Relaxed structures: Pnma Co2Si(101) on Pnma Sr2Sn(001)

3 cells of Co2Si(101) on 2 of Sr2Sn(001), with [10-1] along [100]; the film is strained by −1.0% and −2.5% in the plane and +1.7% along its normal. The learned potential PET-MAD placed the film on the substrate, for up to three pairs of terminations. DFT then relaxed up to 6 Å on each side of the interface, with the rest of the substrate held and the rest of the film rigid, and the same atoms of each slab alone.

The interface (72 Co, 36 Si, 20 Sn and 40 Sr atoms), relaxed in r2SCAN+rVV10:
168
Lattice="0 8.3881 0 -10.7009 0 0 0 0 50.4" pbc="T T F"
Sr -6.688 3.938 7.169
Sr -1.338 3.938 7.169
Sn -9.364 2.15 7.91
Sn -4.013 2.15 7.91
Sr -9.37 7.216 7.883
Sr -4.02 7.216 7.883
Sr -6.691 1.193 9.583
Sr -1.341 1.193 9.583
Sn -6.693 6.256 9.801
Sn -1.342 6.256 9.801
Sr -9.364 4.05 10.656
Sr -4.014 4.05 10.656
Sr -9.363 8.209 12.022
Sr -4.013 8.209 12.022
Sn -6.688 2.107 12.769
Sn -1.338 2.107 12.769
Sr -6.688 5.503 13.103
Sr -1.338 5.503 13.103
Sr -9.363 2.885 14.589
Sr -4.013 2.885 14.589
Sn -9.363 6.281 14.923
Sn -4.013 6.281 14.923
Sr -6.688 0.179 15.67
Sr -1.338 0.179 15.67
Sr -6.688 4.373 17.06
Sr -1.338 4.373 17.06
Sn -9.363 2.087 17.808
Sn -4.013 2.087 17.808
Sr -9.363 7.079 18.142
Sr -4.013 7.079 18.142
Sr -6.688 1.309 19.628
Sr -1.338 1.309 19.628
Sn -6.688 6.301 19.962
Sn -1.338 6.301 19.962
Sr -9.363 4.015 20.709
Sr -4.013 4.015 20.709
Sr -9.363 8.209 22.099
Sr -4.013 8.209 22.099
Sn -6.688 2.107 22.846
Sn -1.338 2.107 22.846
Sr -6.688 5.503 23.181
Sr -1.338 5.503 23.181
Sr -9.363 2.885 24.667
Sr -4.013 2.885 24.667
Sn -9.363 6.281 25.001
Sn -4.013 6.281 25.001
Sr -6.688 0.179 25.748
Sr -1.338 0.179 25.748
Sr -1.335 4.608 26.911
Sr -6.684 4.646 26.966
Sn -9.333 1.675 27.67
Sn -4.008 1.671 27.67
Sr -1.314 0.836 29.513
Sr -6.669 2.107 29.631
Sr -8.755 7.477 30.082
Sr -4.572 7.476 30.08
Sr -3.466 3.748 30.166
Sr -9.868 3.754 30.164
Sn -6.664 5.115 30.718
Sn -1.316 6.185 30.721
Si -6.662 0.462 32.195
Si -10.284 0.575 32.238
Si -3.04 0.573 32.238
Co -8.451 2.009 32.503
Co -4.872 2.009 32.503
Co -1.312 2.06 32.481
Co -8.41 4.677 32.648
Co -4.915 4.677 32.648
Co -1.311 4.656 32.72
Co -6.662 6.643 32.722
Co -10.334 6.672 32.681
Co -2.991 6.672 32.683
Si -6.662 3.34 32.936
Si -10.214 3.386 33.047
Si -3.11 3.386 33.048
Co -8.474 8.259 33.413
Co -4.85 8.259 33.414
Co -1.311 8.293 33.518
Co -10.237 1.491 34.308
Co -6.662 1.465 34.262
Co -3.086 1.492 34.308
Si -8.441 6.216 34.268
Si -4.882 6.216 34.269
Si -1.311 6.218 34.37
Co -8.432 3.158 34.658
Co -4.891 3.158 34.658
Co -1.311 3.174 34.684
Co -6.662 4.934 34.669
Co -10.211 4.962 34.668
Co -3.112 4.962 34.668
Co -6.662 7.504 35.04
Co -10.208 7.503 35.053
Co -3.115 7.503 35.053
Si -8.442 0.849 35.441
Si -4.881 0.849 35.441
Si -1.311 0.878 35.498
Si -6.662 3.137 36.108
Si -10.221 3.152 36.108
Si -3.102 3.152 36.108
Co -8.443 4.826 36.42
Co -4.88 4.826 36.421
Co -1.311 4.838 36.426
Co -10.217 0.839 36.84
Co -6.661 0.843 36.827
Co -3.106 0.839 36.84
Co -8.438 7.428 36.825
Co -4.886 7.428 36.825
Co -1.311 7.42 36.819
Si -10.222 6.102 36.971
Si -6.662 6.097 36.963
Si -3.101 6.102 36.971
Co -8.444 2.506 37.331
Co -4.879 2.506 37.331
Co -1.311 2.506 37.329
Co -10.228 4.141 38.192
Co -6.662 4.141 38.192
Co -3.095 4.141 38.192
Si -8.444 0.538 38.546
Si -4.877 0.538 38.546
Si -1.31 0.538 38.546
Co -8.446 5.808 38.71
Co -4.879 5.808 38.71
Co -1.312 5.808 38.71
Co -10.228 7.611 38.704
Co -6.661 7.611 38.704
Co -3.094 7.611 38.704
Co -10.229 1.828 39.059
Co -6.662 1.828 39.059
Co -3.095 1.828 39.059
Si -8.444 3.529 39.386
Si -4.877 3.529 39.386
Si -1.31 3.529 39.386
Si -10.228 5.787 40.094
Si -6.661 5.787 40.094
Si -3.095 5.787 40.094
Co -8.444 7.501 40.471
Co -4.877 7.501 40.471
Co -1.31 7.501 40.471
Co -8.446 1.741 40.829
Co -4.879 1.741 40.829
Co -1.312 1.741 40.829
Co -10.228 3.494 40.828
Co -6.661 3.494 40.828
Co -3.094 3.494 40.828
Si -10.227 0.4 40.987
Si -6.66 0.4 40.987
Si -3.094 0.4 40.987
Co -8.445 5.13 41.28
Co -4.878 5.13 41.28
Co -1.311 5.13 41.28
Co -10.229 6.815 42.122
Co -6.662 6.815 42.122
Co -3.095 6.815 42.122
Co -8.441 0.095 42.623
Co -4.874 0.095 42.623
Co -1.307 0.095 42.623
Si -8.445 3.212 42.634
Si -4.878 3.212 42.634
Si -1.311 3.212 42.634
Co -10.229 1.899 42.66
Co -6.662 1.899 42.66
Co -3.095 1.899 42.66
Co -10.229 4.594 42.988
Co -6.662 4.594 42.988
Co -3.095 4.594 42.988
Si -8.445 6.214 43.286
Si -4.878 6.214 43.286
Si -1.311 6.214 43.286

The strained slab of Pnma Co2Si(101) alone (72 Co and 36 Si atoms), relaxed in r2SCAN+rVV10:
108
Lattice="0 8.3881 0 -10.7009 0 0 0 0 25.6" pbc="T T F"
Si -10.225 0.446 7.249
Si -6.657 0.446 7.249
Si -3.091 0.446 7.249
Co -8.441 2.086 7.552
Co -4.874 2.086 7.552
Co -1.307 2.086 7.552
Si -10.225 3.48 7.85
Si -6.658 3.48 7.85
Si -3.091 3.48 7.85
Co -8.441 4.809 7.879
Co -4.874 4.809 7.879
Co -1.307 4.809 7.879
Co -10.224 6.548 7.907
Co -6.657 6.548 7.907
Co -3.09 6.548 7.907
Co -8.441 8.254 8.425
Co -4.874 8.254 8.425
Co -1.307 8.254 8.425
Co -10.224 1.532 9.273
Co -6.657 1.532 9.273
Co -3.09 1.532 9.273
Si -8.441 6.27 9.553
Si -4.874 6.27 9.553
Si -1.307 6.27 9.553
Co -8.441 3.17 9.707
Co -4.874 3.17 9.707
Co -1.307 3.17 9.707
Co -10.224 4.933 9.743
Co -6.657 4.933 9.743
Co -3.09 4.933 9.743
Co -10.224 7.564 10.076
Co -6.657 7.564 10.076
Co -3.09 7.564 10.076
Si -8.441 0.879 10.454
Si -4.874 0.879 10.454
Si -1.307 0.879 10.454
Si -10.224 3.125 11.15
Si -6.657 3.125 11.15
Si -3.09 3.125 11.15
Co -8.441 4.817 11.49
Co -4.874 4.817 11.49
Co -1.307 4.817 11.49
Co -8.441 7.437 11.847
Co -4.874 7.437 11.847
Co -1.307 7.437 11.847
Co -10.224 0.856 11.854
Co -6.657 0.856 11.854
Co -3.09 0.856 11.854
Si -10.224 6.11 12.01
Si -6.657 6.11 12.01
Si -3.09 6.11 12.01
Co -8.441 2.507 12.376
Co -4.874 2.507 12.376
Co -1.307 2.507 12.376
Co -10.224 4.15 13.229
Co -6.657 4.15 13.229
Co -3.09 4.15 13.229
Si -8.44 0.548 13.583
Si -4.873 0.548 13.583
Si -1.306 0.548 13.583
Co -8.442 5.817 13.747
Co -4.875 5.817 13.747
Co -1.308 5.817 13.747
Co -10.224 7.621 13.741
Co -6.657 7.621 13.741
Co -3.09 7.621 13.741
Co -10.225 1.837 14.096
Co -6.658 1.837 14.096
Co -3.091 1.837 14.096
Si -8.44 3.538 14.423
Si -4.873 3.538 14.423
Si -1.306 3.538 14.423
Si -10.224 5.796 15.131
Si -6.657 5.796 15.131
Si -3.09 5.796 15.131
Co -8.44 7.51 15.508
Co -4.872 7.51 15.508
Co -1.306 7.51 15.508
Co -8.442 1.751 15.866
Co -4.875 1.751 15.866
Co -1.308 1.751 15.866
Co -10.224 3.503 15.865
Co -6.657 3.503 15.865
Co -3.09 3.503 15.865
Si -10.223 0.41 16.024
Si -6.656 0.41 16.024
Si -3.089 0.41 16.024
Co -8.441 5.139 16.317
Co -4.874 5.139 16.317
Co -1.307 5.139 16.317
Co -10.225 6.824 17.159
Co -6.658 6.824 17.159
Co -3.091 6.824 17.159
Co -8.437 0.105 17.66
Co -4.87 0.105 17.66
Co -1.303 0.105 17.66
Co -10.225 1.908 17.697
Co -6.658 1.908 17.697
Co -3.091 1.908 17.697
Si -8.441 3.221 17.672
Si -4.874 3.221 17.672
Si -1.307 3.221 17.672
Co -10.225 4.604 18.025
Co -6.658 4.604 18.025
Co -3.091 4.604 18.025
Si -8.441 6.223 18.323
Si -4.874 6.223 18.323
Si -1.307 6.223 18.323

The interface (72 Co, 36 Si, 20 Sn and 40 Sr atoms), relaxed in r2SCAN+rVV10:
168
Lattice="0 8.3881 0 -10.7009 0 0 0 0 50.4" pbc="T T F"
Sr -6.688 3.938 7.388
Sr -1.338 3.938 7.388
Sn -9.364 2.15 8.128
Sn -4.013 2.15 8.128
Sr -9.37 7.216 8.101
Sr -4.02 7.216 8.101
Sr -6.691 1.193 9.801
Sr -1.341 1.193 9.801
Sn -6.693 6.256 10.019
Sn -1.342 6.256 10.019
Sr -9.364 4.05 10.874
Sr -4.014 4.05 10.874
Sr -9.363 8.209 12.24
Sr -4.013 8.209 12.24
Sn -6.688 2.107 12.987
Sn -1.338 2.107 12.987
Sr -6.688 5.503 13.321
Sr -1.338 5.503 13.321
Sr -9.363 2.885 14.807
Sr -4.013 2.885 14.807
Sn -9.363 6.281 15.141
Sn -4.013 6.281 15.141
Sr -6.688 0.179 15.889
Sr -1.338 0.179 15.889
Sr -6.688 4.373 17.279
Sr -1.338 4.373 17.279
Sn -9.363 2.087 18.026
Sn -4.013 2.087 18.026
Sr -9.363 7.079 18.36
Sr -4.013 7.079 18.36
Sr -6.688 1.309 19.846
Sr -1.338 1.309 19.846
Sn -6.688 6.301 20.18
Sn -1.338 6.301 20.18
Sr -9.363 4.015 20.927
Sr -4.013 4.015 20.927
Sr -9.363 8.209 22.317
Sr -4.013 8.209 22.317
Sn -6.688 2.107 23.064
Sn -1.338 2.107 23.064
Sr -6.688 5.503 23.399
Sr -1.338 5.503 23.399
Sr -9.363 2.885 24.885
Sr -4.013 2.885 24.885
Sn -9.363 6.281 25.219
Sn -4.013 6.281 25.219
Sr -6.688 0.179 25.966
Sr -1.338 0.179 25.966
Sr -1.341 4.53 27.117
Sr -6.691 4.562 27.086
Sn -9.359 1.856 27.902
Sn -4.034 1.858 27.902
Sr -1.345 2 29.915
Sr -9.834 7.626 29.876
Sr -3.561 7.626 29.874
Sr -6.697 1.087 30.034
Sn -6.698 6.287 30.161
Sr -8.986 4.056 30.258
Sr -4.41 4.056 30.259
Sn -1.348 5.267 30.603
Co -8.155 6.989 32.203
Co -5.246 6.99 32.204
Co -1.351 7.209 32.179
Co -6.7 4.98 32.403
Si -10.312 2.322 32.615
Si -3.09 2.32 32.614
Co -1.352 3.67 32.615
Co -10.271 5.519 32.625
Co -3.13 5.52 32.626
Si -6.702 2.462 32.703
Co -8.554 3.589 32.899
Co -4.848 3.588 32.899
Co -1.35 1.034 32.954
Co -8.497 1.116 32.962
Co -4.907 1.116 32.965
Si -10.141 7.831 33.119
Si -3.261 7.833 33.118
Si -6.702 8.148 33.267
Si -1.351 5.546 34.024
Si -8.425 5.554 33.989
Si -4.978 5.554 33.989
Co -10.333 3.872 34.448
Co -3.069 3.871 34.447
Co -6.701 3.872 34.526
Co -10.283 1.185 34.742
Co -3.119 1.185 34.743
Co -8.462 7.805 34.717
Co -4.941 7.805 34.718
Co -1.351 7.785 34.69
Co -6.702 1.285 34.843
Si -1.351 2.53 34.942
Si -8.519 2.548 34.992
Si -4.883 2.548 34.993
Co -10.249 6.161 35.258
Co -6.701 6.162 35.33
Co -3.154 6.161 35.258
Co -8.489 4.535 36.115
Co -4.914 4.535 36.115
Co -1.351 4.52 36.146
Si -10.277 8.1 36.466
Si -6.701 8.121 36.497
Si -3.125 8.1 36.466
Co -8.501 1.033 36.679
Co -4.902 1.033 36.679
Co -1.351 1.04 36.66
Co -10.27 2.853 36.661
Co -6.701 2.87 36.713
Co -3.133 2.853 36.661
Co -8.492 6.842 37.002
Co -4.911 6.842 37.002
Co -1.351 6.83 36.991
Si -6.702 5.141 37.343
Si -10.265 5.153 37.329
Si -3.138 5.153 37.329
Si -8.485 2.858 38.092
Si -4.918 2.858 38.092
Si -1.351 2.858 38.092
Co -10.268 1.157 38.428
Co -6.701 1.157 38.428
Co -3.134 1.157 38.428
Co -8.485 5.146 38.746
Co -4.918 5.146 38.746
Co -1.351 5.146 38.746
Co -10.269 6.941 38.795
Co -6.702 6.941 38.795
Co -3.135 6.941 38.795
Si -8.484 8.254 38.932
Si -4.917 8.254 38.932
Si -1.35 8.254 38.932
Co -10.269 3.49 39.259
Co -6.702 3.49 39.259
Co -3.135 3.49 39.259
Co -8.485 1.807 40.119
Co -4.918 1.807 40.119
Co -1.351 1.807 40.119
Si -10.268 5.423 40.514
Si -6.701 5.423 40.514
Si -3.134 5.423 40.514
Co -10.268 0.169 40.705
Co -6.701 0.169 40.705
Co -3.134 0.169 40.705
Co -8.486 6.742 40.66
Co -4.919 6.742 40.66
Co -1.352 6.742 40.66
Co -8.484 4.124 40.965
Co -4.917 4.124 40.965
Co -1.351 4.124 40.965
Si -10.268 2.486 41.283
Si -6.7 2.486 41.283
Si -3.134 2.486 41.283
Si -8.485 0.002 42.239
Si -4.918 0.002 42.239
Si -1.351 0.002 42.239
Co -10.268 6.864 42.454
Co -6.702 6.864 42.454
Co -3.135 6.864 42.454
Co -8.483 2.438 42.668
Co -4.916 2.438 42.668
Co -1.349 2.438 42.668
Co -10.268 4.251 42.725
Co -6.701 4.251 42.725
Co -3.134 4.251 42.725
Si -8.484 5.549 42.846
Si -4.917 5.549 42.846
Si -1.351 5.549 42.846
Co -10.268 1.038 43.067
Co -6.702 1.038 43.067
Co -3.135 1.038 43.067

The strained slab of Pnma Co2Si(101) alone (72 Co and 36 Si atoms), relaxed in r2SCAN+rVV10:
108
Lattice="0 8.3881 0 -10.7009 0 0 0 0 24" pbc="T T F"
Co -8.484 6.899 6.632
Co -4.917 6.899 6.632
Co -1.35 6.9 6.632
Si -10.268 2.426 6.747
Si -6.701 2.431 6.747
Si -3.134 2.429 6.747
Co -8.486 3.738 6.998
Co -4.917 3.738 6.998
Co -1.35 3.737 6.998
Co -10.268 5.563 7.054
Co -6.701 5.561 7.053
Co -3.134 5.562 7.053
Co -8.483 1.162 7.26
Co -4.918 1.162 7.259
Co -1.351 1.161 7.26
Si -10.268 8.058 7.341
Si -6.701 8.053 7.346
Si -3.134 8.055 7.344
Si -8.485 5.495 8.437
Si -4.917 5.495 8.437
Si -1.35 5.494 8.437
Co -10.268 3.849 8.72
Co -6.701 3.849 8.72
Co -3.134 3.849 8.72
Co -8.485 7.808 8.978
Co -4.917 7.808 8.978
Co -1.35 7.808 8.978
Co -10.268 1.21 9.05
Co -6.7 1.21 9.051
Co -3.134 1.21 9.051
Si -8.484 2.543 9.19
Si -4.917 2.543 9.19
Si -1.351 2.543 9.19
Co -10.268 6.15 9.611
Co -6.701 6.151 9.61
Co -3.134 6.15 9.61
Co -8.484 4.478 10.449
Co -4.918 4.479 10.449
Co -1.351 4.478 10.449
Si -10.268 8.106 10.749
Si -6.701 8.107 10.749
Si -3.134 8.107 10.749
Co -8.484 1.032 10.928
Co -4.917 1.032 10.929
Co -1.35 1.032 10.928
Co -10.268 2.827 10.948
Co -6.701 2.827 10.948
Co -3.134 2.827 10.948
Co -8.485 6.828 11.29
Co -4.918 6.828 11.29
Co -1.351 6.828 11.29
Si -10.268 5.121 11.635
Si -6.701 5.122 11.634
Si -3.134 5.122 11.635
Si -8.484 2.838 12.374
Si -4.917 2.838 12.374
Si -1.351 2.838 12.374
Co -10.267 1.138 12.71
Co -6.7 1.138 12.71
Co -3.133 1.138 12.71
Co -8.485 5.126 13.028
Co -4.918 5.126 13.028
Co -1.351 5.126 13.028
Co -10.268 6.921 13.077
Co -6.701 6.921 13.077
Co -3.134 6.921 13.077
Si -8.484 8.234 13.214
Si -4.917 8.234 13.214
Si -1.35 8.234 13.214
Co -10.268 3.471 13.54
Co -6.701 3.471 13.54
Co -3.134 3.471 13.54
Co -8.485 1.787 14.401
Co -4.918 1.787 14.401
Co -1.351 1.787 14.401
Si -10.268 5.403 14.796
Si -6.701 5.403 14.796
Si -3.134 5.403 14.796
Co -8.486 6.722 14.941
Co -4.919 6.722 14.941
Co -1.352 6.722 14.941
Co -10.268 0.149 14.987
Co -6.701 0.149 14.987
Co -3.134 0.149 14.987
Co -8.484 4.105 15.247
Co -4.917 4.105 15.247
Co -1.35 4.105 15.247
Si -10.267 2.467 15.565
Si -6.7 2.467 15.565
Si -3.133 2.467 15.565
Si -8.484 8.37 16.521
Si -4.917 8.37 16.521
Si -1.35 8.37 16.521
Co -10.268 6.844 16.736
Co -6.701 6.844 16.736
Co -3.134 6.844 16.736
Co -8.483 2.418 16.949
Co -4.916 2.418 16.949
Co -1.349 2.418 16.949
Co -10.268 4.231 17.007
Co -6.7 4.231 17.007
Co -3.134 4.231 17.007
Si -8.484 5.529 17.128
Si -4.917 5.529 17.128
Si -1.35 5.529 17.128
Co -10.268 1.018 17.349
Co -6.701 1.018 17.349
Co -3.134 1.018 17.349

The interface (72 Co, 36 Si, 20 Sn and 40 Sr atoms), relaxed in r2SCAN+rVV10:
168
Lattice="0 8.3881 0 -10.7009 0 0 0 0 50.4" pbc="T T F"
Sr -6.688 3.938 7.081
Sr -1.338 3.938 7.081
Sn -9.364 2.15 7.822
Sn -4.013 2.15 7.822
Sr -9.37 7.216 7.795
Sr -4.02 7.216 7.795
Sr -6.691 1.193 9.495
Sr -1.341 1.193 9.495
Sn -6.693 6.256 9.712
Sn -1.342 6.256 9.712
Sr -9.364 4.05 10.567
Sr -4.014 4.05 10.567
Sr -9.363 8.209 11.933
Sr -4.013 8.209 11.933
Sn -6.688 2.107 12.68
Sn -1.338 2.107 12.68
Sr -6.688 5.503 13.014
Sr -1.338 5.503 13.014
Sr -9.363 2.885 14.5
Sr -4.013 2.885 14.5
Sn -9.363 6.281 14.835
Sn -4.013 6.281 14.835
Sr -6.688 0.179 15.582
Sr -1.338 0.179 15.582
Sr -6.688 4.373 16.972
Sr -1.338 4.373 16.972
Sn -9.363 2.087 17.719
Sn -4.013 2.087 17.719
Sr -9.363 7.079 18.053
Sr -4.013 7.079 18.053
Sr -6.688 1.309 19.539
Sr -1.338 1.309 19.539
Sn -6.688 6.301 19.874
Sn -1.338 6.301 19.874
Sr -9.363 4.015 20.621
Sr -4.013 4.015 20.621
Sr -9.363 8.209 22.011
Sr -4.013 8.209 22.011
Sn -6.688 2.107 22.758
Sn -1.338 2.107 22.758
Sr -6.688 5.503 23.092
Sr -1.338 5.503 23.092
Sr -9.363 2.885 24.578
Sr -4.013 2.885 24.578
Sn -9.363 6.281 24.912
Sn -4.013 6.281 24.912
Sr -6.688 0.179 25.66
Sr -1.338 0.179 25.66
Sr -6.689 4.306 26.827
Sr -1.333 4.53 26.839
Sn -9.308 1.908 27.63
Sn -4.066 1.907 27.63
Sr -9.019 7.209 28.845
Sr -4.349 7.204 28.835
Sr -1.338 1.084 29.486
Sr -6.684 1.941 29.901
Sn -1.333 6.266 30.017
Sn -6.683 5.255 30.144
Sr -9.952 3.74 30.322
Sr -3.414 3.742 30.321
Co -10.26 6.909 31.944
Co -3.105 6.91 31.943
Co -6.681 7.025 31.98
Si -8.49 8.264 31.986
Si -4.874 8.265 31.983
Co -8.267 4.997 32.144
Co -5.097 4.997 32.144
Co -1.332 4.939 32.182
Si -1.331 8.232 32.209
Co -10.24 1.162 32.413
Co -3.123 1.162 32.413
Co -6.682 1.117 32.552
Si -1.332 2.709 32.587
Si -8.403 2.794 32.763
Si -4.96 2.793 32.762
Si -10.201 5.127 33.419
Si -3.164 5.127 33.418
Si -6.682 5.206 33.613
Co -8.481 6.794 33.816
Co -4.883 6.794 33.816
Co -1.332 6.75 33.885
Co -8.478 1.01 34.237
Co -4.886 1.01 34.236
Co -1.331 1.034 34.233
Co -10.26 2.817 34.163
Co -3.104 2.817 34.163
Co -6.682 2.81 34.256
Si -10.261 8.075 34.346
Si -3.103 8.075 34.346
Si -6.682 8.061 34.4
Co -1.332 4.445 34.687
Co -8.48 4.451 34.721
Co -4.884 4.451 34.721
Co -10.239 6.112 35.543
Co -3.126 6.112 35.543
Co -6.682 6.141 35.62
Si -8.476 2.513 35.936
Si -4.888 2.513 35.936
Si -1.332 2.526 35.938
Co -10.257 1.183 36.099
Co -6.682 1.187 36.118
Co -3.107 1.183 36.099
Co -8.475 7.773 36.098
Co -4.889 7.773 36.098
Co -1.331 7.759 36.109
Co -10.254 3.806 36.435
Co -3.11 3.806 36.436
Co -6.682 3.808 36.455
Si -1.332 5.482 36.748
Si -8.475 5.487 36.782
Si -4.889 5.487 36.782
Si -10.249 7.766 37.526
Si -6.682 7.766 37.526
Si -3.115 7.766 37.526
Co -8.465 1.064 37.86
Co -4.898 1.064 37.86
Co -1.331 1.064 37.86
Co -8.466 3.688 38.212
Co -4.899 3.688 38.212
Co -1.332 3.688 38.212
Co -10.249 5.487 38.198
Co -6.682 5.487 38.198
Co -3.115 5.487 38.198
Si -10.248 2.362 38.35
Si -6.681 2.362 38.35
Si -3.114 2.362 38.35
Co -8.466 7.148 38.738
Co -4.898 7.148 38.738
Co -1.332 7.148 38.738
Co -10.248 0.402 39.564
Co -6.681 0.402 39.564
Co -3.114 0.402 39.564
Si -8.464 5.196 39.959
Si -4.897 5.196 39.959
Si -1.33 5.196 39.959
Co -8.466 2.084 40.059
Co -4.898 2.084 40.059
Co -1.331 2.084 40.059
Co -10.249 3.882 40.096
Co -6.682 3.882 40.096
Co -3.115 3.882 40.096
Co -10.248 6.487 40.456
Co -6.681 6.487 40.456
Co -3.114 6.487 40.456
Si -8.464 8.17 40.806
Si -4.897 8.17 40.806
Si -1.33 8.17 40.806
Si -10.248 1.99 41.408
Si -6.681 1.99 41.408
Si -3.114 1.99 41.408
Co -8.465 3.705 41.891
Co -4.898 3.705 41.891
Co -1.331 3.705 41.891
Co -8.465 6.333 42.168
Co -4.898 6.333 42.168
Co -1.331 6.333 42.168
Co -10.247 8.172 42.191
Co -6.68 8.172 42.191
Co -3.113 8.172 42.191
Si -10.248 5.004 42.362
Si -6.681 5.004 42.362
Si -3.114 5.004 42.362
Co -8.464 1.377 42.594
Co -4.897 1.377 42.594
Co -1.33 1.377 42.594
Co -10.247 2.951 43.37
Co -6.68 2.951 43.37
Co -3.113 2.951 43.37

The strained slab of Pnma Co2Si(101) alone (72 Co and 36 Si atoms), relaxed in r2SCAN+rVV10:
108
Lattice="0 8.3881 0 -10.7009 0 0 0 0 25.6" pbc="T T F"
Si -8.463 8.274 7.095
Si -4.896 8.275 7.095
Si -1.329 8.274 7.095
Co -8.463 5.137 7.225
Co -4.896 5.137 7.226
Co -1.329 5.138 7.225
Co -10.246 6.976 7.241
Co -6.679 6.976 7.24
Co -3.113 6.976 7.24
Co -10.247 1.236 7.502
Co -6.68 1.236 7.502
Co -3.112 1.236 7.502
Si -8.463 2.926 7.828
Si -4.896 2.926 7.827
Si -1.329 2.926 7.828
Si -10.246 5.091 8.564
Si -6.679 5.092 8.564
Si -3.113 5.092 8.565
Co -8.463 6.799 8.953
Co -4.896 6.799 8.953
Co -1.329 6.799 8.953
Co -8.463 1.068 9.267
Co -4.896 1.068 9.267
Co -1.329 1.068 9.267
Co -10.246 2.836 9.299
Co -6.679 2.836 9.299
Co -3.113 2.836 9.299
Si -10.246 8.11 9.397
Si -6.679 8.11 9.397
Si -3.112 8.11 9.397
Co -8.463 4.473 9.808
Co -4.896 4.474 9.808
Co -1.329 4.473 9.808
Co -10.246 6.143 10.633
Co -6.68 6.144 10.633
Co -3.113 6.144 10.633
Si -8.463 2.533 11.021
Si -4.896 2.533 11.02
Si -1.329 2.533 11.021
Co -10.246 1.194 11.165
Co -6.679 1.194 11.165
Co -3.112 1.194 11.165
Co -8.463 7.797 11.165
Co -4.896 7.797 11.165
Co -1.329 7.797 11.165
Co -10.246 3.828 11.527
Co -6.68 3.828 11.527
Co -3.113 3.828 11.527
Si -8.463 5.527 11.855
Si -4.896 5.527 11.855
Si -1.329 5.527 11.855
Si -10.246 7.791 12.6
Si -6.679 7.791 12.6
Si -3.112 7.791 12.6
Co -8.463 1.089 12.933
Co -4.896 1.089 12.933
Co -1.329 1.089 12.933
Co -8.463 3.714 13.285
Co -4.896 3.714 13.285
Co -1.329 3.714 13.285
Co -10.247 5.512 13.271
Co -6.68 5.512 13.271
Co -3.113 5.512 13.271
Si -10.246 2.387 13.423
Si -6.679 2.387 13.423
Si -3.112 2.387 13.423
Co -8.463 7.173 13.812
Co -4.896 7.173 13.812
Co -1.329 7.173 13.812
Co -10.246 0.427 14.638
Co -6.679 0.427 14.638
Co -3.112 0.427 14.638
Si -8.462 5.221 15.032
Si -4.895 5.221 15.032
Si -1.328 5.221 15.032
Co -8.463 2.109 15.132
Co -4.896 2.109 15.132
Co -1.329 2.109 15.132
Co -10.246 3.907 15.169
Co -6.679 3.907 15.169
Co -3.112 3.907 15.169
Co -10.246 6.513 15.529
Co -6.679 6.513 15.529
Co -3.112 6.513 15.529
Si -8.461 8.195 15.879
Si -4.894 8.195 15.879
Si -1.327 8.195 15.879
Si -10.245 2.015 16.481
Si -6.678 2.015 16.481
Si -3.111 2.015 16.481
Co -8.463 3.73 16.964
Co -4.895 3.73 16.964
Co -1.329 3.73 16.964
Co -8.463 6.358 17.241
Co -4.895 6.358 17.241
Co -1.329 6.358 17.241
Co -10.244 8.197 17.264
Co -6.677 8.197 17.264
Co -3.11 8.197 17.264
Si -10.246 5.029 17.435
Si -6.679 5.029 17.435
Si -3.112 5.029 17.435
Co -8.461 1.402 17.667
Co -4.894 1.402 17.667
Co -1.327 1.402 17.667
Co -10.245 2.976 18.443
Co -6.678 2.976 18.443
Co -3.111 2.976 18.443
